Relaxed structures from a DFT study of CH2C(CH2)C(CH2)CH2 adsorbed on Ru/Si-terminated CsCl-type RuSi(110)

They can include metastable forms and reference structures, such as a clean host or a free molecule. Learned potentials proposed many of the starting structures, and made any amorphous part.

A slab (C6H8Ru32Si32), relaxed in rev-vdW-DF2 with the first 32 atoms held:
78
Lattice="10.1525 0 0 -3.3842 9.5719 0 0 0 22.5" pbc="T T F"
Ru 0.846 1.196 6
Si 3.384 1.196 6
Ru 5.922 1.196 6
Si 8.46 1.196 6
Si 0 3.59 6
Ru 2.538 3.59 6
Si 5.076 3.59 6
Ru 7.614 3.59 6
Ru -0.846 5.982 6
Si 1.692 5.982 6
Ru 4.23 5.982 6
Si 6.768 5.982 6
Si -1.692 8.375 6
Ru 0.846 8.375 6
Si 3.384 8.375 6
Ru 5.922 8.375 6
Si 0 0 8.072
Ru 2.538 0 8.072
Si 5.076 0 8.072
Ru 7.614 0 8.072
Ru -0.846 2.393 8.072
Si 1.692 2.393 8.072
Ru 4.23 2.393 8.072
Si 6.768 2.393 8.072
Si -1.692 4.786 8.072
Ru 0.846 4.786 8.072
Si 3.384 4.786 8.072
Ru 5.922 4.786 8.072
Ru -2.538 7.179 8.072
Si 0 7.179 8.072
Ru 2.538 7.179 8.072
Si 5.076 7.179 8.072
Ru 0.853 1.207 10.097
Ru 5.957 1.165 10.125
Ru 2.538 3.589 10.087
Ru 7.655 3.566 10.125
Ru -0.887 6.005 10.125
Ru 4.23 5.983 10.086
Ru 0.81 8.406 10.125
Ru 5.914 8.364 10.097
Si 3.405 1.216 10.191
Si 8.45 1.203 10.226
Si 0.011 3.616 10.191
Si 5.079 3.587 10.171
Si 1.689 5.984 10.171
Si 6.757 5.955 10.191
Si -1.683 8.368 10.226
Si 3.362 8.355 10.191
Si 0 0 12.056
Ru 4.248 2.41 12.123
Ru 0.856 4.809 12.123
Ru 5.911 4.762 12.123
Ru 2.519 7.16 12.123
Ru 2.501 0.047 12.223
Ru -0.79 2.374 12.222
Si 1.723 2.438 12.2
Si 6.765 2.394 12.248
Si 5.044 7.133 12.199
Si 0.002 7.177 12.249
Ru 7.557 7.196 12.222
Ru 4.265 9.524 12.222
Si 5.076 -0.001 12.277
Si -1.693 4.785 12.277
Si 3.384 4.785 12.318
C 1.931 0.149 14.428
C -0.508 1.874 14.428
C 7.267 7.695 14.428
C 4.828 9.42 14.428
C 9.547 0.423 14.473
C -2.788 9.145 14.473
H 7.437 0.503 14.841
H 2.039 1.171 14.795
H 0.418 2.316 14.796
H 8.768 2.385 14.841
H -2.009 7.183 14.842
H 6.34 7.253 14.794
H 4.719 8.398 14.794
H -0.678 9.066 14.842

A slab (C6H8Ru32Si32), relaxed in rev-vdW-DF2 with the first 32 atoms held:
78
Lattice="10.1525 0 0 -3.3842 9.5719 0 0 0 22.5" pbc="T T F"
Ru 0.846 1.196 6
Si 3.384 1.196 6
Ru 5.922 1.196 6
Si 8.46 1.196 6
Si 0 3.59 6
Ru 2.538 3.59 6
Si 5.076 3.59 6
Ru 7.614 3.59 6
Ru -0.846 5.982 6
Si 1.692 5.982 6
Ru 4.23 5.982 6
Si 6.768 5.982 6
Si -1.692 8.375 6
Ru 0.846 8.375 6
Si 3.384 8.375 6
Ru 5.922 8.375 6
Si 0 0 8.072
Ru 2.538 0 8.072
Si 5.076 0 8.072
Ru 7.614 0 8.072
Ru -0.846 2.393 8.072
Si 1.692 2.393 8.072
Ru 4.23 2.393 8.072
Si 6.768 2.393 8.072
Si -1.692 4.786 8.072
Ru 0.846 4.786 8.072
Si 3.384 4.786 8.072
Ru 5.922 4.786 8.072
Ru -2.538 7.179 8.072
Si 0 7.179 8.072
Ru 2.538 7.179 8.072
Si 5.076 7.179 8.072
Ru 0.888 1.162 10.108
Ru 5.881 1.231 10.107
Ru 2.556 3.597 10.081
Ru 7.615 3.593 10.075
Ru -0.869 5.981 10.07
Si 1.692 5.982 10.148
Ru 4.253 5.984 10.069
Ru 0.828 8.368 10.081
Ru 5.921 8.372 10.076
Si 8.46 1.196 10.159
Si 0.012 3.586 10.184
Si 5.068 3.594 10.187
Si 6.768 5.982 10.163
Si -1.685 8.37 10.187
Si 3.371 8.379 10.184
Si 3.384 1.196 10.286
Ru 9.297 2.394 12.098
Ru 5.947 4.785 12.11
Ru 0.809 4.853 12.111
Ru 2.574 7.11 12.111
Ru 7.589 7.179 12.109
Ru 4.238 9.57 12.098
Si 0.013 0.027 12.181
Si 6.754 2.364 12.182
Si 3.328 4.753 12.24
Si 8.454 4.791 12.234
Si 0.056 7.209 12.24
Si 5.082 7.173 12.233
Ru 4.149 2.477 12.28
Ru -0.765 9.485 12.281
Si 1.599 2.6 12.702
Si 1.784 9.361 12.704
C 5.164 0.405 14.54
C 2.685 0.949 14.467
C 4.081 1.437 14.469
C 1.602 1.982 14.538
C 4.375 2.808 14.559
C -0.994 9.15 14.559
H 6.138 0.848 14.787
H 0.628 1.54 14.784
H 5.396 3.103 14.805
H -2.016 8.856 14.803
H 3.614 3.53 14.852
H -0.234 8.428 14.854
H 1.809 2.783 15.263
H 1.573 9.176 15.264

A slab (C6H8Ru32Si32), relaxed in rev-vdW-DF2 with the first 32 atoms held:
78
Lattice="10.1525 0 0 -3.3842 9.5719 0 0 0 22.5" pbc="T T F"
Ru 0.846 1.196 6
Si 3.384 1.196 6
Ru 5.922 1.196 6
Si 8.46 1.196 6
Si 0 3.59 6
Ru 2.538 3.59 6
Si 5.076 3.59 6
Ru 7.614 3.59 6
Ru -0.846 5.982 6
Si 1.692 5.982 6
Ru 4.23 5.982 6
Si 6.768 5.982 6
Si -1.692 8.375 6
Ru 0.846 8.375 6
Si 3.384 8.375 6
Ru 5.922 8.375 6
Si 0 0 8.072
Ru 2.538 0 8.072
Si 5.076 0 8.072
Ru 7.614 0 8.072
Ru -0.846 2.393 8.072
Si 1.692 2.393 8.072
Ru 4.23 2.393 8.072
Si 6.768 2.393 8.072
Si -1.692 4.786 8.072
Ru 0.846 4.786 8.072
Si 3.384 4.786 8.072
Ru 5.922 4.786 8.072
Ru -2.538 7.179 8.072
Si 0 7.179 8.072
Ru 2.538 7.179 8.072
Si 5.076 7.179 8.072
Ru 0.843 1.193 10.079
Ru 5.883 1.218 10.125
Ru 2.533 3.582 10.098
Ru 7.58 3.618 10.125
Ru -0.813 5.953 10.125
Ru 4.235 5.989 10.099
Ru 0.885 8.352 10.125
Ru 5.924 8.378 10.079
Si 3.381 1.178 10.195
Si 8.451 1.201 10.164
Si -0.016 3.581 10.195
Si 5.085 3.582 10.237
Si 1.682 5.988 10.237
Si 6.783 5.989 10.196
Si -1.685 8.368 10.164
Si 3.386 8.392 10.196
Ru 7.625 0.026 12.119
Ru 9.283 2.37 12.118
Si 3.383 4.785 12.09
Ru -2.517 7.198 12.119
Ru -0.86 9.543 12.118
Si 1.646 2.328 12.156
Ru 4.164 2.4 12.227
Ru 0.874 4.726 12.226
Ru 5.89 4.842 12.228
Ru 2.601 7.167 12.228
Si 5.12 7.241 12.158
Si 6.754 2.402 12.272
Si 8.459 4.785 12.278
Si 0.013 7.168 12.272
Si 1.691 9.57 12.278
Si 6.767 9.57 12.313
C 3.558 2.861 14.421
C 1.511 4.308 14.42
C 5.245 5.248 14.422
C 3.199 6.695 14.422
C 2.955 4.18 14.49
C 3.801 5.376 14.491
H 2.91 2.054 14.776
H 4.569 2.764 14.824
H 0.966 3.429 14.776
H 5.673 4.326 14.823
H 1.082 5.229 14.823
H 5.788 6.127 14.782
H 2.187 6.791 14.823
H 3.846 7.5 14.781

A slab (C6H8Ru32Si32), relaxed in rev-vdW-DF2 with the first 32 atoms held:
78
Lattice="10.1525 0 0 -3.3842 9.5719 0 0 0 22.5" pbc="T T F"
Ru 0.846 1.196 6
Si 3.384 1.196 6
Ru 5.922 1.196 6
Si 8.46 1.196 6
Si 0 3.59 6
Ru 2.538 3.59 6
Si 5.076 3.59 6
Ru 7.614 3.59 6
Ru -0.846 5.982 6
Si 1.692 5.982 6
Ru 4.23 5.982 6
Si 6.768 5.982 6
Si -1.692 8.375 6
Ru 0.846 8.375 6
Si 3.384 8.375 6
Ru 5.922 8.375 6
Si 0 0 8.072
Ru 2.538 0 8.072
Si 5.076 0 8.072
Ru 7.614 0 8.072
Ru -0.846 2.393 8.072
Si 1.692 2.393 8.072
Ru 4.23 2.393 8.072
Si 6.768 2.393 8.072
Si -1.692 4.786 8.072
Ru 0.846 4.786 8.072
Si 3.384 4.786 8.072
Ru 5.922 4.786 8.072
Ru -2.538 7.179 8.072
Si 0 7.179 8.072
Ru 2.538 7.179 8.072
Si 5.076 7.179 8.072
Ru 0.845 1.201 10.062
Si 3.405 1.207 10.148
Ru 5.93 1.189 10.07
Si 8.448 1.188 10.147
Ru 2.525 3.604 10.095
Ru 7.617 3.601 10.075
Ru 4.189 6.02 10.114
Ru 0.871 8.365 10.094
Ru 5.922 8.367 10.075
Si -0.009 3.573 10.214
Si 5.098 3.58 10.159
Ru -0.784 5.943 10.236
Si 1.696 5.973 10.229
Si 6.774 5.988 10.2
Si -1.699 8.382 10.162
Si 3.383 8.383 10.176
Ru 2.545 0.069 12.063
Ru 9.26 2.326 12.096
Ru 4.272 2.382 12.104
Ru 5.907 4.776 12.102
Ru 7.551 7.267 12.131
Ru 4.218 9.547 12.106
Si 1.704 2.355 12.219
Si 3.45 4.754 12.185
Si -0.048 7.292 12.225
Si -0.002 0.017 12.25
Si 5.091 0.008 12.263
Si 6.756 2.38 12.307
Ru 0.977 4.653 12.3
Ru 2.432 7.139 12.256
Si 5.04 7.164 12.276
Si 8.384 4.657 12.45
C -0.819 7.219 14.166
H -1.908 7.39 14.318
C -1.488 4.868 14.422
C 1.004 5.541 14.417
C -0.404 5.857 14.42
C 2.026 6.631 14.374
C 1.418 4.177 14.467
H -0.255 8.034 14.63
H 2.463 3.969 14.705
H 0.726 3.413 14.826
H -1.22 3.873 14.798
H 2.977 6.291 14.8
H 7.752 5.234 14.907
H 1.713 7.547 14.89
